LaYTe2F2 (P2/m)

This crystal was modelled from LaSF (R-3m; itself a constructed crystal) by replacing S by Te, then replacing 50% of the La by Y in an ordered pattern.

Method
Structure relaxed by HSE06 in our DFT code. Relaxed separately: r2SCAN (our DFT code) and the hybrid CAM-B3LYP+SOC (our DFT code).

Computing times, on virtual CPUs of a shared Intel Xeon server
Method | k-points | One run
HSE06 (our DFT code) | 4×2×2 | 2.1 min on 1 CPU
r2SCAN (our DFT code) | 6×4×3 | 3.2 min on 1 CPU
SCAN (VASP) | 6×4×3 | not given
CAM-B3LYP+SOC (our DFT code) | 4×2×2 | 4.7 min on 16 CPUs
One run is the wall time to compute the 12-atom cell from scratch, at fixed geometry with those k-points, plus any analysis of its bands, orbitals and charges, which differs between methods. Semilocal runs correct the energies, forces and stresses of HSE06 (our DFT code) and CAM-B3LYP+SOC (our DFT code) for a coarse k-mesh, and a single run's time leaves them out.

A machine-learned potential finds that this structure, once disturbed, distorts and gains at least 32 meV per atom. CAM-B3LYP is a long-range-corrected hybrid that was made for molecules, and leaves out a solid's screening. CAM-B3LYP typically makes a semiconductor's gap 2.5 eV too wide. The HSE06 k-mesh is coarse, which can put its gap about 0.05 eV off.

Properties
Property | HSE06 | r2SCAN | CAM-B3LYP+SOC
Band gap (eV) | 1.24 | 1.01 | 3.60
Formation energy (eV/atom) | −2.808 | −2.879 | n/a
Volume per atom (Å³) | 26.55 | 26.61 | 27.03
Harmonic-mean electron mass (m_e) | n/a | 0.455 | n/a
Harmonic-mean hole mass (m_e) | n/a | 0.42 | n/a

In HSE06 the gap is indirect.

Stability
At 0 K, HSE06 finds it unstable, with imaginary vibration at the zone centre (down to 79i cm⁻¹).

Structure
data_LaYTe2F2
_symmetry_space_group_name_H-M 'P2/m'
_symmetry_Int_Tables_number 10
_cell_length_a 7.399
_cell_length_b 4.274
_cell_length_c 10.397
_cell_angle_alpha 90
_cell_angle_beta 104.3
_cell_angle_gamma 90
loop_
_atom_site_label
_atom_site_fract_x
_atom_site_fract_y
_atom_site_fract_z
F1 0.6803 0 0.0153
F2 0.1651 0.5 0.0132
Te1 0.1112 0 0.3083
Te2 0.5926 0.5 0.3202
Y1 0 0 0
La1 0.5 0.5 0
La2 0 0.5 0.5
Y2 0.5 0 0.5